Relaxed structures from a DFT study of these cases:
- MoCl5 adsorbed on a full inhibitor layer of bis(dimethylamino)dimethylsilane (bound by SiMe2(NMe2)2 + H* → SiC4H12N* + C2H7N; 1.4 per nm²) on Cu2O(100) with 5.6 bridging OH per nm² (a model of copper's native oxide)
- the reaction O-H* + MoCl5 → O-MoCl4* + HCl at a full inhibitor layer of bis(dimethylamino)dimethylsilane (bound by SiMe2(NMe2)2 + H* → SiC4H12N* + C2H7N; 1.4 per nm²) on Cu2O(100) with 5.6 bridging OH per nm² (a model of copper's native oxide)
- the reaction O-[C4H12NSi]* + MoCl5 → O-MoCl4* + [C4H12NSi]Cl at a full inhibitor layer of bis(dimethylamino)dimethylsilane (bound by SiMe2(NMe2)2 + H* → SiC4H12N* + C2H7N; 1.4 per nm²) on Cu2O(100) with 5.6 bridging OH per nm² (a model of copper's native oxide)
- MoCl5 adsorbed on a full inhibitor layer of bis(dimethylamino)dimethylsilane (bound by SiMe2(NMe2)2 + H* → SiC4H12N* + C2H7N; 1.4 per nm²), less one molecule per cell, on Cu2O(100) with 5.6 bridging OH per nm² (a model of copper's native oxide)
- the reaction O-H* + MoCl5 → O-MoCl4* + HCl at a full inhibitor layer of bis(dimethylamino)dimethylsilane (bound by SiMe2(NMe2)2 + H* → SiC4H12N* + C2H7N; 1.4 per nm²), less one molecule per cell, on Cu2O(100) with 5.6 bridging OH per nm² (a model of copper's native oxide)
- the reaction O-[C4H12NSi]* + MoCl5 → O-MoCl4* + [C4H12NSi]Cl at a full inhibitor layer of bis(dimethylamino)dimethylsilane (bound by SiMe2(NMe2)2 + H* → SiC4H12N* + C2H7N; 1.4 per nm²), less one molecule per cell, on Cu2O(100) with 5.6 bridging OH per nm² (a model of copper's native oxide)

They can include metastable forms and reference structures, such as a clean host or a free molecule. Learned potentials proposed many of the starting structures, and made any amorphous part.

A slab (C4Cu64H27NO40Si), relaxed in r2SCAN+rVV10 with the first 56 atoms held:
137
Lattice="11.9648 0 0 0 11.9648 0 0 0 27.5" pbc="T T F"
H 2.984 0.804 6.008
H 8.967 0.816 6.012
H 5.975 3.802 6.002
H 11.955 3.81 6.005
H 2.991 6.791 6.003
H 8.97 6.787 6
H 5.982 9.79 6.003
H 11.963 9.783 6.015
O 5.976 2.989 6.521
O 11.957 2.994 6.521
O 2.989 5.976 6.522
O 8.971 5.975 6.521
O 5.98 8.975 6.521
O 11.962 8.967 6.53
O 2.984 11.954 6.526
O 8.966 11.963 6.525
Cu 1.565 0.014 7.71
Cu 4.402 0.014 7.711
Cu 7.549 0.019 7.711
Cu 10.384 0.017 7.71
Cu 1.411 3.013 7.706
Cu 4.558 3.011 7.706
Cu 7.394 3.013 7.707
Cu 10.54 3.014 7.707
Cu 1.57 6.001 7.706
Cu 4.406 5.999 7.708
Cu 7.552 5.999 7.706
Cu 10.388 6.001 7.708
Cu 1.416 8.988 7.714
Cu 4.563 8.997 7.706
Cu 7.397 8.995 7.708
Cu 10.542 8.988 7.713
O 5.975 0.001 8.656
O 2.984 2.989 8.651
O 8.967 2.991 8.653
O 5.98 5.982 8.652
O 11.962 5.983 8.652
O 2.992 8.972 8.655
O 8.968 8.971 8.656
O 11.957 11.963 8.655
Cu 2.983 1.487 9.713
Cu 5.978 1.505 9.71
Cu 8.969 1.488 9.714
Cu 11.959 1.503 9.708
Cu 2.985 4.491 9.708
Cu 5.98 4.481 9.716
Cu 8.97 4.493 9.71
Cu 11.96 4.482 9.714
Cu 2.989 7.469 9.715
Cu 5.978 7.486 9.708
Cu 8.969 7.469 9.718
Cu 11.961 7.485 9.71
Cu 2.986 10.476 9.71
Cu 5.977 10.463 9.717
Cu 8.969 10.476 9.71
Cu 11.958 10.46 9.715
O 0.012 2.992 10.785
O 5.962 2.991 10.793
O 2.958 5.977 10.788
O 8.976 5.978 10.794
O 0.007 8.97 10.786
O 6 8.97 10.794
O 2.999 11.961 10.786
O 8.938 11.961 10.789
Cu 1.502 0.032 11.848
Cu 10.438 0.026 11.845
Cu 7.466 2.967 11.847
Cu 7.468 5.975 11.846
Cu 1.492 2.984 11.875
Cu 4.477 2.979 11.877
Cu 10.483 2.977 11.854
Cu 1.481 5.964 11.885
Cu 4.453 5.974 11.855
Cu 10.459 5.964 11.881
Cu 1.505 8.971 11.851
Cu 4.507 8.962 11.866
Cu 7.501 8.966 11.861
Cu 10.488 8.976 11.865
Cu 4.475 11.945 11.878
Cu 7.453 11.946 11.872
O 11.951 0.086 12.878
O 8.973 2.941 12.903
O 2.983 2.967 12.947
O 5.962 5.972 12.907
O 3.002 8.96 12.917
O 8.998 8.968 12.936
O 11.949 5.956 12.955
O 5.965 11.937 12.956
Cu 0.041 10.451 13.767
Cu 3.01 1.399 13.899
Cu 8.936 1.389 13.884
Cu 5.977 1.558 13.885
Cu 11.936 1.608 13.898
Cu 5.983 4.396 13.856
Cu 11.935 4.408 13.933
Cu 3.014 4.539 13.89
Cu 8.906 4.51 13.851
Cu 3.022 7.391 13.87
Cu 8.93 7.372 13.851
Cu 0.033 7.536 13.882
Cu 6.007 7.537 13.872
Cu 6.014 10.358 13.897
Cu 3.006 10.525 13.877
Cu 8.949 10.543 13.882
O 0.072 9.033 14.926
O 8.858 5.934 15.024
O 0.016 2.993 15.111
O 5.99 2.987 15.063
O 3.007 5.97 15.052
O 6.045 8.938 15.086
O 2.983 11.935 15.069
O 8.902 11.95 15.093
H 6.833 2.99 15.534
H 8.004 5.95 15.476
H 6.898 8.928 15.541
H 8.039 11.944 15.527
H 3.811 5.971 15.585
H 3.784 11.935 15.607
H 11.196 2.982 15.672
H 8.977 8.282 16.415
H 11.021 11.436 16.469
H 0.816 11.571 16.509
Si 0.163 9.208 16.578
H 2.605 9.193 16.692
H 10.554 6.293 16.795
H 1.994 7.546 16.783
C 11.927 11.026 16.924
C 1.819 8.567 17.129
H 9.452 9.837 17.131
C 9.505 8.755 17.267
N 10.88 8.319 17.364
C 10.992 6.89 17.608
H 0.073 6.604 17.718
H 11.89 11.226 17.998
H 8.95 8.497 18.178
H 1.931 8.592 18.215
H 10.473 6.623 18.537

A slab (C4Cl5Cu64H27MoNO40Si, net moment 1 μB), relaxed in r2SCAN+rVV10 with the first 56 atoms held:
143
Lattice="11.9648 0 0 0 11.9648 0 0 0 27.5" pbc="T T F"
H 2.984 0.804 6.008
H 8.967 0.816 6.012
H 5.975 3.802 6.002
H 11.955 3.81 6.005
H 2.991 6.791 6.003
H 8.97 6.787 6
H 5.982 9.79 6.003
H 11.963 9.783 6.015
O 5.976 2.989 6.521
O 11.957 2.994 6.521
O 2.989 5.976 6.522
O 8.971 5.975 6.521
O 5.98 8.975 6.521
O 11.962 8.967 6.53
O 2.984 11.954 6.526
O 8.966 11.963 6.525
Cu 1.565 0.014 7.71
Cu 4.402 0.014 7.711
Cu 7.549 0.019 7.711
Cu 10.384 0.017 7.71
Cu 1.411 3.013 7.706
Cu 4.558 3.011 7.706
Cu 7.394 3.013 7.707
Cu 10.54 3.014 7.707
Cu 1.57 6.001 7.706
Cu 4.406 5.999 7.708
Cu 7.552 5.999 7.706
Cu 10.388 6.001 7.708
Cu 1.416 8.988 7.714
Cu 4.563 8.997 7.706
Cu 7.397 8.995 7.708
Cu 10.542 8.988 7.713
O 5.975 0.001 8.656
O 2.984 2.989 8.651
O 8.967 2.991 8.653
O 5.98 5.982 8.652
O 11.962 5.983 8.652
O 2.992 8.972 8.655
O 8.968 8.971 8.656
O 11.957 11.963 8.655
Cu 2.983 1.487 9.713
Cu 5.978 1.505 9.71
Cu 8.969 1.488 9.714
Cu 11.959 1.503 9.708
Cu 2.985 4.491 9.708
Cu 5.98 4.481 9.716
Cu 8.97 4.493 9.71
Cu 11.96 4.482 9.714
Cu 2.989 7.469 9.715
Cu 5.978 7.486 9.708
Cu 8.969 7.469 9.718
Cu 11.961 7.485 9.71
Cu 2.986 10.476 9.71
Cu 5.977 10.463 9.717
Cu 8.969 10.476 9.71
Cu 11.958 10.46 9.715
O 0.051 2.992 10.789
O 6.011 2.99 10.79
O 2.914 5.975 10.785
O 8.992 5.977 10.789
O 6.01 8.97 10.796
O 11.933 8.97 10.794
O 2.958 11.963 10.784
O 8.955 11.962 10.784
Cu 7.523 2.964 11.839
Cu 4.426 6.02 11.824
Cu 7.471 6.041 11.814
Cu 1.475 8.974 11.85
Cu 4.497 8.965 11.845
Cu 4.45 11.903 11.849
Cu 7.459 11.883 11.843
Cu 1.47 0.021 11.859
Cu 10.431 0.019 11.864
Cu 1.549 2.982 11.863
Cu 4.542 2.979 11.893
Cu 10.529 2.974 11.866
Cu 1.445 5.977 11.895
Cu 10.449 5.973 11.902
Cu 7.489 8.969 11.899
Cu 10.468 8.979 11.908
O 5.95 6.084 12.839
O 11.928 0.054 12.909
O 9.023 2.94 12.91
O 3.04 2.967 12.942
O 2.987 8.968 12.892
O 5.955 11.824 12.89
O 11.925 5.984 12.986
O 8.981 8.978 12.988
Cu 6.11 4.48 13.728
Cu 6.12 1.473 13.758
Cu 0.091 10.445 13.827
Cu 2.99 1.408 13.913
Cu 8.902 1.398 13.901
Cu 0.126 1.572 13.911
Cu 0.122 4.44 13.946
Cu 2.999 4.532 13.898
Cu 8.875 4.504 13.857
Cu 3.001 7.423 13.883
Cu 8.838 7.407 13.926
Cu 0.077 7.544 13.93
Cu 5.875 7.568 13.919
Cu 2.994 10.506 13.894
Cu 5.878 10.328 13.951
Cu 8.862 10.527 13.961
O 6.297 2.987 14.789
O 0.369 2.993 15.029
O 8.784 5.925 15.01
O 2.947 5.986 15.018
O 0.183 9.031 14.97
O 2.938 11.928 15.048
O 8.835 0.004 15.1
O 5.68 8.936 15.137
H 3.708 0.003 15.642
H 8.015 0.058 15.621
H 7.98 5.879 15.557
H 3.713 5.952 15.618
H 11.769 2.982 15.819
H 6.344 8.923 15.837
H 8.96 8.241 16.424
Cl 5.842 0.535 16.525
Cl 5.836 5.449 16.507
H 10.997 11.389 16.502
Mo 5.773 2.992 16.56
Si 0.184 9.177 16.642
H 0.791 11.551 16.593
Cl 3.509 2.989 16.834
H 10.541 6.227 16.756
H 2.623 9.197 16.826
H 2.033 7.54 16.877
C 11.898 10.99 16.979
C 1.832 8.555 17.228
H 9.453 9.775 17.175
N 10.884 8.245 17.332
C 9.508 8.69 17.276
H 0.086 6.523 17.642
C 11.004 6.814 17.562
H 9.62 2.984 17.769
Cl 10.911 2.967 17.892
H 11.825 11.191 18.051
Cl 7.404 3.004 18.186
H 8.973 8.404 18.189
H 1.914 8.565 18.317
H 10.507 6.536 18.499

A slab (C4Cl4Cu64H26MoNO40Si, net moment 1 μB), relaxed in r2SCAN+rVV10 with the first 56 atoms held:
141
Lattice="11.9648 0 0 0 11.9648 0 0 0 27.5" pbc="T T F"
H 2.984 0.804 6.008
H 8.967 0.816 6.012
H 5.975 3.802 6.002
H 11.955 3.81 6.005
H 2.991 6.791 6.003
H 8.97 6.787 6
H 5.982 9.79 6.003
H 11.963 9.783 6.015
O 5.976 2.989 6.521
O 11.957 2.994 6.521
O 2.989 5.976 6.522
O 8.971 5.975 6.521
O 5.98 8.975 6.521
O 11.962 8.967 6.53
O 2.984 11.954 6.526
O 8.966 11.963 6.525
Cu 1.565 0.014 7.71
Cu 4.402 0.014 7.711
Cu 7.549 0.019 7.711
Cu 10.384 0.017 7.71
Cu 1.411 3.013 7.706
Cu 4.558 3.011 7.706
Cu 7.394 3.013 7.707
Cu 10.54 3.014 7.707
Cu 1.57 6.001 7.706
Cu 4.406 5.999 7.708
Cu 7.552 5.999 7.706
Cu 10.388 6.001 7.708
Cu 1.416 8.988 7.714
Cu 4.563 8.997 7.706
Cu 7.397 8.995 7.708
Cu 10.542 8.988 7.713
O 5.975 0.001 8.656
O 2.984 2.989 8.651
O 8.967 2.991 8.653
O 5.98 5.982 8.652
O 11.962 5.983 8.652
O 2.992 8.972 8.655
O 8.968 8.971 8.656
O 11.957 11.963 8.655
Cu 2.983 1.487 9.713
Cu 5.978 1.505 9.71
Cu 8.969 1.488 9.714
Cu 11.959 1.503 9.708
Cu 2.985 4.491 9.708
Cu 5.98 4.481 9.716
Cu 8.97 4.493 9.71
Cu 11.96 4.482 9.714
Cu 2.989 7.469 9.715
Cu 5.978 7.486 9.708
Cu 8.969 7.469 9.718
Cu 11.961 7.485 9.71
Cu 2.986 10.476 9.71
Cu 5.977 10.463 9.717
Cu 8.969 10.476 9.71
Cu 11.958 10.46 9.715
O 5.913 2.991 10.783
O 11.948 2.992 10.793
O 2.943 5.975 10.789
O 9.045 5.977 10.786
O 0.015 8.97 10.792
O 5.967 8.97 10.795
O 2.981 11.963 10.787
O 9.013 11.963 10.784
Cu 7.406 2.962 11.846
Cu 10.438 2.972 11.848
Cu 4.466 6.044 11.814
Cu 7.523 6.037 11.807
Cu 4.485 11.879 11.837
Cu 7.511 11.887 11.835
Cu 10.495 0.031 11.868
Cu 1.51 0.05 11.881
Cu 1.452 2.982 11.895
Cu 4.419 2.976 11.859
Cu 1.49 5.942 11.915
Cu 10.511 5.958 11.896
Cu 1.497 8.971 11.88
Cu 4.474 8.963 11.878
Cu 7.472 8.97 11.861
Cu 10.494 8.98 11.874
O 6.001 6.112 12.821
O 0.018 0.102 12.94
O 8.914 2.934 12.882
O 8.984 8.982 12.916
O 6.002 11.798 12.868
O 2.943 2.964 12.961
O 0.013 5.925 13.005
O 2.982 8.962 12.959
Cu 5.889 1.452 13.734
Cu 5.899 4.502 13.708
Cu 8.923 4.509 13.821
Cu 0.074 10.463 13.819
Cu 3.08 1.408 13.923
Cu 8.956 1.387 13.869
Cu 3.097 4.525 13.909
Cu 3.086 7.405 13.926
Cu 8.933 7.423 13.875
Cu 0.055 7.511 13.916
Cu 5.952 7.583 13.92
Cu 5.952 10.316 13.949
Cu 3.067 10.513 13.938
Cu 8.953 10.517 13.912
Cu 11.797 1.601 13.974
Cu 11.783 4.404 14.002
O 5.801 2.986 14.742
O 0.116 9.019 14.931
O 8.959 5.947 14.956
O 3.143 5.954 15.053
O 3.112 11.95 15.081
O 9.005 11.947 15.055
O 11.717 2.991 15.167
O 5.788 8.938 15.157
H 3.91 0.008 15.634
H 8.218 0.047 15.627
H 3.939 5.936 15.609
H 8.194 5.893 15.559
H 10.909 2.979 15.698
H 6.482 8.926 15.827
H 8.935 8.242 16.427
Cl 6.171 0.529 16.501
Mo 6.214 2.991 16.54
Cl 6.175 5.451 16.493
H 11.072 11.406 16.498
Si 0.175 9.153 16.604
H 0.873 11.505 16.551
H 2.616 9.094 16.739
H 1.982 7.453 16.793
H 10.492 6.219 16.886
Cl 8.477 2.994 16.992
C 0.004 10.972 16.952
H 9.46 9.81 17.078
C 1.814 8.472 17.15
C 9.494 8.732 17.249
N 10.861 8.266 17.326
C 10.958 6.852 17.654
H 0.036 6.554 17.759
Cl 4.421 2.994 17.933
H 11.929 11.167 18.026
H 1.918 8.474 18.238
H 8.957 8.516 18.18
H 10.453 6.649 18.605

A slab (C4Cu64H27NO40Si), relaxed in r2SCAN+rVV10 with the first 56 atoms held:
137
Lattice="11.9648 0 0 0 11.9648 0 0 0 27.5" pbc="T T F"
H 2.984 0.804 6.008
H 8.967 0.816 6.012
H 5.975 3.802 6.002
H 11.955 3.81 6.005
H 2.991 6.791 6.003
H 8.97 6.787 6
H 5.982 9.79 6.003
H 11.963 9.783 6.015
O 5.976 2.989 6.521
O 11.957 2.994 6.521
O 2.989 5.976 6.522
O 8.971 5.975 6.521
O 5.98 8.975 6.521
O 11.962 8.967 6.53
O 2.984 11.954 6.526
O 8.966 11.963 6.525
Cu 1.565 0.014 7.71
Cu 4.402 0.014 7.711
Cu 7.549 0.019 7.711
Cu 10.384 0.017 7.71
Cu 1.411 3.013 7.706
Cu 4.558 3.011 7.706
Cu 7.394 3.013 7.707
Cu 10.54 3.014 7.707
Cu 1.57 6.001 7.706
Cu 4.406 5.999 7.708
Cu 7.552 5.999 7.706
Cu 10.388 6.001 7.708
Cu 1.416 8.988 7.714
Cu 4.563 8.997 7.706
Cu 7.397 8.995 7.708
Cu 10.542 8.988 7.713
O 5.975 0.001 8.656
O 2.984 2.989 8.651
O 8.967 2.991 8.653
O 5.98 5.982 8.652
O 11.962 5.983 8.652
O 2.992 8.972 8.655
O 8.968 8.971 8.656
O 11.957 11.963 8.655
Cu 2.983 1.487 9.713
Cu 5.978 1.505 9.71
Cu 8.969 1.488 9.714
Cu 11.959 1.503 9.708
Cu 2.985 4.491 9.708
Cu 5.98 4.481 9.716
Cu 8.97 4.493 9.71
Cu 11.96 4.482 9.714
Cu 2.989 7.469 9.715
Cu 5.978 7.486 9.708
Cu 8.969 7.469 9.718
Cu 11.961 7.485 9.71
Cu 2.986 10.476 9.71
Cu 5.977 10.463 9.717
Cu 8.969 10.476 9.71
Cu 11.958 10.46 9.715
O 8.948 0 10.792
O 6.018 2.99 10.794
O 11.953 2.987 10.792
O 3.026 5.977 10.783
O 8.964 5.98 10.789
O 0.005 8.969 10.791
O 5.94 8.971 10.786
O 2.969 11.961 10.791
Cu 1.499 2.967 11.845
Cu 1.535 5.93 11.848
Cu 10.475 5.939 11.832
Cu 7.44 8.988 11.841
Cu 10.458 8.973 11.833
Cu 7.453 0.008 11.867
Cu 10.437 0.004 11.868
Cu 4.523 2.971 11.862
Cu 7.5 3.014 11.891
Cu 10.478 2.998 11.892
Cu 4.51 5.969 11.866
Cu 7.488 5.986 11.879
Cu 1.487 8.94 11.876
Cu 4.465 8.963 11.883
Cu 1.475 11.948 11.863
Cu 4.454 11.958 11.873
O 5.953 0.004 12.932
O 3.008 2.954 12.901
O 0.022 5.872 12.876
O 5.995 5.976 12.948
O 8.951 9.014 12.882
O 11.938 11.943 12.933
O 8.992 3.048 12.977
O 2.973 8.936 12.956
Cu 8.975 7.445 13.835
Cu 11.928 7.476 13.759
Cu 2.956 1.392 13.865
Cu 0.038 1.533 13.905
Cu 8.965 1.454 13.888
Cu 6.002 1.573 13.884
Cu 0.038 4.321 13.864
Cu 6.023 4.405 13.893
Cu 3.057 4.517 13.863
Cu 9.099 4.616 13.937
Cu 3.046 7.351 13.88
Cu 6.014 7.554 13.885
Cu 5.984 10.399 13.882
Cu 11.909 10.362 13.867
Cu 2.934 10.516 13.889
Cu 8.937 10.575 13.852
O 11.831 8.878 14.948
O 8.891 0.019 15.051
O 0.082 2.938 15.105
O 6.002 2.988 15.074
O 3.074 5.925 15.065
O 9.071 6.072 15.061
O 5.976 8.976 15.061
O 2.919 11.946 15.061
H 0.945 2.962 15.539
H 3.917 5.922 15.535
H 2.071 11.954 15.523
H 9.681 0.006 15.604
H 6.818 2.975 15.588
H 9.885 6.272 15.571
H 6.789 8.987 15.582
H 0.874 6.033 16.213
Si 11.813 8.647 16.574
H 2.234 8.016 16.696
H 11.539 5 16.82
N 11.134 7.067 16.921
H 9.734 9.969 16.902
C 0.106 5.944 16.985
H 2.029 9.734 17.003
H 11.19 10.948 17.119
C 1.598 8.749 17.2
C 10.741 9.971 17.329
H 9.344 7.717 17.826
H 9.603 5.976 17.859
C 10.103 6.945 17.95
H 0.612 5.881 17.96
H 1.661 8.565 18.276
H 10.652 9.882 18.413
H 10.512 7.016 18.969

A slab (C4Cl5Cu64H27MoNO40Si, net moment 3 μB), relaxed in r2SCAN+rVV10 with the first 56 atoms held:
143
Lattice="11.9648 0 0 0 11.9648 0 0 0 27.5" pbc="T T F"
H 2.984 0.804 6.008
H 8.967 0.816 6.012
H 5.975 3.802 6.002
H 11.955 3.81 6.005
H 2.991 6.791 6.003
H 8.97 6.787 6
H 5.982 9.79 6.003
H 11.963 9.783 6.015
O 5.976 2.989 6.521
O 11.957 2.994 6.521
O 2.989 5.976 6.522
O 8.971 5.975 6.521
O 5.98 8.975 6.521
O 11.962 8.967 6.53
O 2.984 11.954 6.526
O 8.966 11.963 6.525
Cu 1.565 0.014 7.71
Cu 4.402 0.014 7.711
Cu 7.549 0.019 7.711
Cu 10.384 0.017 7.71
Cu 1.411 3.013 7.706
Cu 4.558 3.011 7.706
Cu 7.394 3.013 7.707
Cu 10.54 3.014 7.707
Cu 1.57 6.001 7.706
Cu 4.406 5.999 7.708
Cu 7.552 5.999 7.706
Cu 10.388 6.001 7.708
Cu 1.416 8.988 7.714
Cu 4.563 8.997 7.706
Cu 7.397 8.995 7.708
Cu 10.542 8.988 7.713
O 5.975 0.001 8.656
O 2.984 2.989 8.651
O 8.967 2.991 8.653
O 5.98 5.982 8.652
O 11.962 5.983 8.652
O 2.992 8.972 8.655
O 8.968 8.971 8.656
O 11.957 11.963 8.655
Cu 2.983 1.487 9.713
Cu 5.978 1.505 9.71
Cu 8.969 1.488 9.714
Cu 11.959 1.503 9.708
Cu 2.985 4.491 9.708
Cu 5.98 4.481 9.716
Cu 8.97 4.493 9.71
Cu 11.96 4.482 9.714
Cu 2.989 7.469 9.715
Cu 5.978 7.486 9.708
Cu 8.969 7.469 9.718
Cu 11.961 7.485 9.71
Cu 2.986 10.476 9.71
Cu 5.977 10.463 9.717
Cu 8.969 10.476 9.71
Cu 11.958 10.46 9.715
O 0.061 2.993 10.779
O 5.878 2.992 10.794
O 2.889 5.974 10.792
O 9.038 5.977 10.801
O 0.02 8.969 10.799
O 5.953 8.968 10.789
O 3.035 11.962 10.792
O 8.981 11.963 10.765
Cu 7.416 2.997 11.803
Cu 10.487 2.989 11.777
Cu 4.395 5.975 11.847
Cu 7.49 5.969 11.808
Cu 7.464 8.936 11.839
Cu 1.516 11.893 11.813
Cu 10.493 11.894 11.787
Cu 7.486 11.962 11.806
Cu 1.491 2.876 11.928
Cu 4.413 2.94 11.917
Cu 1.449 6.104 11.937
Cu 10.512 6.082 11.924
Cu 1.488 9.034 11.909
Cu 4.464 8.994 11.87
Cu 10.505 8.966 11.891
Cu 4.532 11.924 11.866
O 8.964 3.007 12.796
O 5.948 5.962 12.826
O 0.011 11.807 12.842
O 8.97 8.911 12.897
O 6.048 11.955 12.914
O 2.947 2.812 13.042
O 2.989 9.056 12.957
O 0.004 6.227 13.072
Cu 11.702 1.459 13.706
Cu 8.894 1.452 13.773
Cu 6.049 4.436 13.836
Cu 8.967 4.538 13.806
Cu 11.789 4.536 13.786
Cu 6.051 7.487 13.839
Cu 8.871 10.488 13.826
Cu 6.13 1.566 13.878
Cu 2.932 4.432 13.893
Cu 8.917 7.342 13.851
Cu 2.909 7.453 13.881
Cu 11.701 10.313 13.914
Cu 6.098 10.377 13.873
Cu 3.477 1.327 13.992
Cu 3.481 10.491 14.04
Cu 11.895 7.78 14.106
O 11.474 2.984 14.743
O 8.666 0.009 14.879
O 2.802 5.932 14.938
O 6.116 3.028 15.021
O 8.831 5.916 15.003
O 6.084 8.909 15.001
O 4.163 11.925 15.033
O 11.66 9.145 15.344
H 0.082 2.864 15.512
H 6.922 3.062 15.55
H 3.455 5.971 15.646
H 6.859 8.899 15.578
H 9.564 5.937 15.671
H 9.267 11.933 15.651
Cl 1.143 0.382 15.755
H 3.738 11.893 15.902
H 0.192 4.993 16.052
Cl 2.569 9.21 16.108
H 9.206 8.609 16.27
H 0.441 6.672 16.501
H 10.159 3.808 16.721
Mo 0.435 10.298 16.728
C 0.048 5.72 16.857
H 7.918 7.546 16.9
N 10.587 5.817 17.178
C 8.756 8.193 17.177
Cl 10.375 11.358 17.376
C 10.035 4.506 17.554
H 0.648 5.399 17.718
H 8.967 4.587 17.761
H 8.399 9.017 17.798
Si 9.992 7.175 18.102
H 10.531 4.084 18.437
Cl 11.677 8.371 18.497
Cl 1.568 10.892 18.698
H 8.437 6.101 19.691
C 9.36 6.679 19.772
H 10.089 6.081 20.321
H 9.142 7.573 20.359

A slab (Cl4Cu64H15MoO40, net moment 1 μB), relaxed in r2SCAN+rVV10 with the first 56 atoms held:
124
Lattice="11.9648 0 0 0 11.9648 0 0 0 27.5" pbc="T T F"
H 2.984 0.804 6.008
H 8.967 0.816 6.012
H 5.975 3.802 6.002
H 11.955 3.81 6.005
H 2.991 6.791 6.003
H 8.97 6.787 6
H 5.982 9.79 6.003
H 11.963 9.783 6.015
O 5.976 2.989 6.521
O 11.957 2.994 6.521
O 2.989 5.976 6.522
O 8.971 5.975 6.521
O 5.98 8.975 6.521
O 11.962 8.967 6.53
O 2.984 11.954 6.526
O 8.966 11.963 6.525
Cu 1.565 0.014 7.71
Cu 4.402 0.014 7.711
Cu 7.549 0.019 7.711
Cu 10.384 0.017 7.71
Cu 1.411 3.013 7.706
Cu 4.558 3.011 7.706
Cu 7.394 3.013 7.707
Cu 10.54 3.014 7.707
Cu 1.57 6.001 7.706
Cu 4.406 5.999 7.708
Cu 7.552 5.999 7.706
Cu 10.388 6.001 7.708
Cu 1.416 8.988 7.714
Cu 4.563 8.997 7.706
Cu 7.397 8.995 7.708
Cu 10.542 8.988 7.713
O 5.975 0.001 8.656
O 2.984 2.989 8.651
O 8.967 2.991 8.653
O 5.98 5.982 8.652
O 11.962 5.983 8.652
O 2.992 8.972 8.655
O 8.968 8.971 8.656
O 11.957 11.963 8.655
Cu 2.983 1.487 9.713
Cu 5.978 1.505 9.71
Cu 8.969 1.488 9.714
Cu 11.959 1.503 9.708
Cu 2.985 4.491 9.708
Cu 5.98 4.481 9.716
Cu 8.97 4.493 9.71
Cu 11.96 4.482 9.714
Cu 2.989 7.469 9.715
Cu 5.978 7.486 9.708
Cu 8.969 7.469 9.718
Cu 11.961 7.485 9.71
Cu 2.986 10.476 9.71
Cu 5.977 10.463 9.717
Cu 8.969 10.476 9.71
Cu 11.958 10.46 9.715
O 0.011 2.99 10.79
O 5.944 2.99 10.791
O 2.995 5.978 10.784
O 8.95 5.98 10.789
O 0.03 8.969 10.79
O 6.009 8.97 10.793
O 3 11.961 10.789
O 8.908 11.961 10.785
Cu 10.413 0.037 11.835
Cu 1.482 0.054 11.822
Cu 10.466 2.997 11.84
Cu 1.498 5.905 11.841
Cu 1.487 2.97 11.891
Cu 4.471 2.957 11.89
Cu 7.44 2.995 11.857
Cu 10.446 5.936 11.855
Cu 4.473 5.982 11.868
Cu 7.452 5.983 11.857
Cu 1.528 8.975 11.86
Cu 4.527 8.987 11.876
Cu 7.51 8.972 11.862
Cu 10.517 8.968 11.879
Cu 4.464 11.951 11.898
Cu 7.427 11.958 11.878
O 11.931 0.1 12.856
O 8.958 3.013 12.889
O 11.962 5.853 12.886
O 5.962 5.982 12.935
O 3.027 8.996 12.93
O 9.015 8.969 12.927
O 2.982 2.938 12.966
O 5.947 11.957 12.973
Cu 0.149 7.434 13.806
Cu 0.115 10.466 13.762
Cu 8.914 1.465 13.867
Cu 5.96 1.557 13.923
Cu 11.806 1.591 13.924
Cu 5.952 4.423 13.899
Cu 11.799 4.372 13.95
Cu 2.991 4.507 13.905
Cu 8.868 4.552 13.881
Cu 2.971 7.425 13.873
Cu 8.841 7.401 13.869
Cu 6.022 7.535 13.908
Cu 6.023 10.4 13.936
Cu 2.865 10.537 13.912
Cu 8.897 10.546 13.867
Cu 2.83 1.408 13.961
O 0.238 8.96 14.814
O 8.777 0.032 14.992
O 2.858 5.975 14.993
O 8.667 5.973 15.016
O 5.858 2.999 15.061
O 11.538 2.974 15.109
O 5.999 8.957 15.07
O 2.774 11.937 15.095
H 1.961 11.887 15.624
H 9.516 11.951 15.625
H 6.582 3.003 15.699
H 3.495 5.999 15.716
H 9.399 6.037 15.659
H 6.765 8.952 15.66
H 0.177 2.978 15.862
Cl 11.67 11.461 16.437
Cl 11.409 6.563 16.516
Mo 11.523 8.986 16.535
Cl 9.224 9.119 16.753
Cl 1.11 8.958 18.184

A molecule (C4ClH12NSi), relaxed in r2SCAN+rVV10:
19
C4ClH12NSi
Si 0.124 0.815 -0.103
C 0.7 1.495 1.525
H 0.064 1.147 2.341
H 1.731 1.215 1.746
H 0.66 2.585 1.499
C -1.496 1.537 -0.649
H -1.444 2.626 -0.594
H -2.312 1.201 -0.007
H -1.735 1.277 -1.68
C -0.657 -1.635 -1.084
N 0.032 -0.892 -0.043
C 1.117 -1.663 0.539
H -1.492 -1.06 -1.482
H 0.01 -1.895 -1.918
H -1.058 -2.568 -0.674
H 0.731 -2.596 0.961
H 1.597 -1.107 1.344
H 1.886 -1.922 -0.202
Cl 1.543 1.44 -1.519
